Relaxed crystal structures

MoCd7As16 (I222), relaxed in r2SCAN+rVV10:
{"group": "I222", "cell": {"a": 11.302, "b": 11.234, "c": 9.356}, "sites": [["Mo", "2a", 0, 0, 0], ["Cd", "2c", 0, 0, 0.5], ["Cd", "4j", 0, 0.5, 0.2458], ["Cd", "8k", 0.2576, 0.2517, 0.1275], ["As", "8k", 0.1539, 0.0878, 0.8169], ["As", "8k", 0.1545, 0.0998, 0.3134], ["As", "8k", 0.6528, 0.0944, 0.0632], ["As", "8k", 0.6557, 0.0965, 0.5591]]}

TcCd7As16 (I222), relaxed in r2SCAN+rVV10:
{"group": "I222", "cell": {"a": 11.275, "b": 11.22, "c": 9.279}, "sites": [["Tc", "2a", 0, 0, 0], ["Cd", "2c", 0, 0, 0.5], ["Cd", "4j", 0, 0.5, 0.2437], ["Cd", "8k", 0.2659, 0.254, 0.13], ["As", "8k", 0.1499, 0.0831, 0.8235], ["As", "8k", 0.1526, 0.1029, 0.3118], ["As", "8k", 0.6522, 0.094, 0.0637], ["As", "8k", 0.6579, 0.0971, 0.5584]]}

MoCuCd6As16 (I222), relaxed in r2SCAN+rVV10:
{"group": "I222", "cell": {"a": 11.073, "b": 11.293, "c": 9.071}, "sites": [["Mo", "2a", 0, 0, 0], ["Cu", "2c", 0, 0, 0.5], ["Cd", "4j", 0, 0.5, 0.2449], ["Cd", "8k", 0.2454, 0.2461, 0.1336], ["As", "8k", 0.1459, 0.0936, 0.8206], ["As", "8k", 0.134, 0.0926, 0.3195], ["As", "8k", 0.6528, 0.0956, 0.0605], ["As", "8k", 0.6652, 0.0945, 0.5644]]}

MoCd7As15Se (P1), relaxed in r2SCAN+rVV10:
{"group": "P1", "cell": {"a": 9.179, "b": 9.191, "c": 9.291, "alpha": 104.07, "beta": 105.45, "gamma": 119.02}, "sites": [["Mo", "1a", -0.0021, -0.0029, 1.0021], ["Cd", "1a", 0.5126, 0.502, 0.0118], ["Cd", "1a", 0.7371, 0.2437, 0.4984], ["Cd", "1a", 0.2519, 0.7558, 0.5007], ["Cd", "1a", 0.3826, 0.3955, 0.5189], ["Cd", "1a", 0.8757, 0.8937, 0.5307], ["Cd", "1a", 0.1247, 0.6021, 0.9854], ["Cd", "1a", 0.618, 0.1393, 0.0138], ["Se", "1a", 0.91, 0.9727, 0.2367], ["As", "1a", 0.7334, 0.6691, 0.7614], ["As", "1a", 0.2617, 0.0243, 0.9335], ["As", "1a", 0.0921, 0.3258, 0.0643], ["As", "1a", 0.4125, 0.4608, 0.2538], ["As", "1a", 0.2205, 0.1658, 0.7498], ["As", "1a", 0.7901, 0.5324, 0.9433], ["As", "1a", 0.5873, 0.8394, 0.0504], ["As", "1a", 0.1583, 0.7141, 0.7452], ["As", "1a", 0.9695, 0.4119, 0.2532], ["As", "1a", 0.0326, 0.2957, 0.4494], ["As", "1a", 0.841, 0.5893, 0.5577], ["As", "1a", 0.6555, 0.2116, 0.753], ["As", "1a", 0.4618, 0.9029, 0.2407], ["As", "1a", 0.5269, 0.7769, 0.4299], ["As", "1a", 0.3444, 0.0989, 0.56]]}

MoCd8As15 (P1), relaxed in r2SCAN+rVV10:
{"group": "P1", "cell": {"a": 9.301, "b": 9.382, "c": 9.175, "alpha": 104.94, "beta": 106.88, "gamma": 118.76}, "sites": [["Mo", "1a", 0.9797, 0.9919, 0.3263], ["Cd", "1a", 0.0296, 0.0066, 0.0426], ["Cd", "1a", 0.5196, 0.5203, 0.013], ["Cd", "1a", 0.7479, 0.2554, 0.4975], ["Cd", "1a", 0.2305, 0.7394, 0.4906], ["Cd", "1a", 0.3748, 0.3811, 0.5], ["Cd", "1a", 0.8644, 0.9027, 0.5793], ["Cd", "1a", 0.1321, 0.6133, -0.0071], ["Cd", "1a", 0.6183, 0.0941, -0.0171], ["As", "1a", 0.7236, 0.6546, 0.7565], ["As", "1a", 0.2926, 0.0348, 0.9482], ["As", "1a", 0.0848, 0.3297, 0.0487], ["As", "1a", 0.4105, 0.4727, 0.2505], ["As", "1a", 0.2285, 0.1639, 0.7594], ["As", "1a", 0.7909, 0.5303, 0.9488], ["As", "1a", 0.652, 0.8653, 0.096], ["As", "1a", 0.1573, 0.7199, 0.7498], ["As", "1a", 0.9627, 0.3936, 0.2413], ["As", "1a", 0.0438, 0.2981, 0.4584], ["As", "1a", 0.8339, 0.5885, 0.5536], ["As", "1a", 0.6491, 0.2148, 0.743], ["As", "1a", 0.4825, 0.9073, 0.2451], ["As", "1a", 0.516, 0.7787, 0.4404], ["As", "1a", 0.3159, 0.0761, 0.5448]]}

Cd8SbAs15 (C2), no spin, relaxed in r2SCAN+rVV10:
{"group": "C2", "cell": {"a": 9.429, "b": 15.873, "c": 9.368, "beta": 120.13}, "sites": [["Cd", "4c", 0.1728, 0, 0.7364], ["Cd", "4c", 0.1882, 0.7497, 0.2489], ["Cd", "4c", 0.1897, 0.2521, 0.2496], ["Cd", "4c", 0.19, 0.5005, 0.7481], ["Sb", "2a", 0, 0.4819, 0], ["As", "2a", 0, 0.9719, 0], ["As", "2b", 0, 0.2231, 0.5], ["As", "2b", 0, 0.7225, 0.5], ["As", "4c", 0.0305, 0.6264, 0.3136], ["As", "4c", 0.0311, 0.8751, 0.8151], ["As", "4c", 0.0326, 0.3742, 0.8049], ["As", "4c", 0.0341, 0.1279, 0.3147], ["As", "4c", 0.2491, 0.2802, 0.9989], ["As", "4c", 0.2498, 0.5316, 0.4999]]}

WCd7As16 (I222), relaxed in r2SCAN+rVV10:
{"group": "I222", "cell": {"a": 11.181, "b": 11.311, "c": 9.191}, "sites": [["W", "2a", 0, 0, 0], ["Cd", "2c", 0, 0, 0.5], ["Cd", "4j", 0, 0.5, 0.2419], ["Cd", "8k", 0.2674, 0.254, 0.129], ["As", "8k", 0.1456, 0.0885, 0.8274], ["As", "8k", 0.1459, 0.1027, 0.3049], ["As", "8k", 0.6511, 0.0942, 0.0628], ["As", "8k", 0.6636, 0.0955, 0.5619]]}

CdAs2 (I4122), relaxed in HSEsol:
{"group": "I4_122", "cell": {"a": 7.939, "c": 4.652}, "sites": [["Cd", "4a", 0, 0, 0], ["As", "8f", 0.4391, 0.25, 0.125]]}

RuCd7As16 (I222), relaxed in r2SCAN+rVV10:
{"group": "I222", "cell": {"a": 11.17, "b": 11.253, "c": 9.258}, "sites": [["Ru", "2a", 0, 0, 0], ["Cd", "2c", 0, 0, 0.5], ["Cd", "4j", 0, 0.5, 0.2445], ["Cd", "8k", 0.2664, 0.255, 0.1308], ["As", "8k", 0.1458, 0.0829, 0.8259], ["As", "8k", 0.1512, 0.1037, 0.3104], ["As", "8k", 0.6538, 0.094, 0.0631], ["As", "8k", 0.6585, 0.0969, 0.5586]]}

MoCd7As16 (I222), relaxed in r2SCAN:
{"group": "I222", "cell": {"a": 11.399, "b": 11.338, "c": 9.39}, "sites": [["Mo", "2a", 0, 0, 0], ["Cd", "2c", 0, 0, 0.5], ["Cd", "4j", 0, 0.5, 0.2468], ["Cd", "8k", 0.2563, 0.252, 0.1275], ["As", "8k", 0.1544, 0.0867, 0.8167], ["As", "8k", 0.1557, 0.0989, 0.3138], ["As", "8k", 0.6542, 0.0935, 0.063], ["As", "8k", 0.6561, 0.0955, 0.5593]]}
